Relaxed crystal structures

BaThO3 (Imma), relaxed in r2SCAN:
{"group": "Imma", "cell": {"a": 6.377, "b": 8.972, "c": 6.409}, "sites": [["Ba", "4e", 0, 0.25, 0.5154], ["Th", "4a", 0, 0, 0], ["O", "4e", 0, 0.25, 0.1006], ["O", "8g", 0.25, 0.9424, 0.25]]}

BaPa2O6 (P-3m1), relaxed in r2SCAN:
{"group": "P-3m1", "cell": {"a": 3.967, "c": 9.8}, "sites": [["Ba", "1a", 0, 0, 0], ["Pa", "2d", "1/3", "2/3", 0.3429], ["O", "2c", 0, 0, 0.2994], ["O", "2d", "1/3", "2/3", 0.1364], ["O", "2d", "1/3", "2/3", 0.5731]]}

SrPa2O6 (P-3m1), relaxed in r2SCAN:
{"group": "P-3m1", "cell": {"a": 3.929, "c": 9.434}, "sites": [["Sr", "1a", 0, 0, 0], ["Pa", "2d", "1/3", "2/3", 0.3348], ["O", "2c", 0, 0, 0.2874], ["O", "2d", "1/3", "2/3", 0.1206], ["O", "2d", "1/3", "2/3", 0.5769]]}

BaPa2O6 (P-62m), relaxed in r2SCAN:
{"group": "P-62m", "cell": {"a": 6.16, "c": 3.701}, "sites": [["Ba", "1a", 0, 0, 0], ["Pa", "2d", "1/3", "2/3", 0.5], ["O", "3f", 0.5772, 0, 0], ["O", "3g", 0.3044, 0, 0.5]]}

SrUO4 (R-3m), relaxed in r2SCAN:
{"group": "R-3m", "cell": {"a": 3.921, "c": 18.556}, "sites": [["U", "3a", 0, 0, 0], ["Sr", "3b", 0, 0, 0.5], ["O", "6c", 0, 0, 0.1062], ["O", "6c", 0, 0, 0.3598]]}

SrYb3O4 (Pm-3m), relaxed in r2SCAN:
{"group": "Pm-3m", "cell": {"a": 4.88}, "sites": [["Yb", "3c", 0, 0.5, 0.5], ["Sr", "1a", 0, 0, 0], ["O", "1b", 0.5, 0.5, 0.5], ["O", "3d", 0.5, 0, 0]]}

BaPa2O6 (Immm), relaxed in r2SCAN:
{"group": "Immm", "cell": {"a": 3.912, "b": 11.42, "c": 5.775}, "sites": [["Ba", "2a", 0, 0, 0], ["Pa", "4g", 0, 0.3349, 0], ["O", "4j", 0.5, 0, 0.2927], ["O", "8l", 0, 0.1814, 0.2775]]}

SrPa2O6 (Immm), relaxed in r2SCAN:
{"group": "Immm", "cell": {"a": 3.896, "b": 11.313, "c": 5.542}, "sites": [["Sr", "2a", 0, 0, 0], ["Pa", "4g", 0, 0.3354, 0], ["O", "4j", 0.5, 0, 0.279], ["O", "8l", 0, 0.1779, 0.2667]]}

SrPa2O6 (Cmmm), relaxed in r2SCAN:
{"group": "Cmmm", "cell": {"a": 16.317, "b": 5.415, "c": 5.515}, "sites": [["Sr", "4g", 0.3324, 0, 0], ["Pa", "4h", 0.1719, 0, 0.5], ["Pa", "2a", 0, 0, 0], ["Pa", "2c", 0.5, 0, 0.5], ["O", "8m", 0.25, 0.25, 0.2793], ["O", "16r", 0.0781, 0.2397, 0.2603]]}

SrPa2O6 (P-31m), relaxed in r2SCAN:
{"group": "P-31m", "cell": {"a": 6.016, "c": 4.887}, "sites": [["Sr", "1a", 0, 0, 0], ["Pa", "2d", "1/3", "2/3", 0.5], ["O", "6k", 0.3659, 0, 0.2847]]}
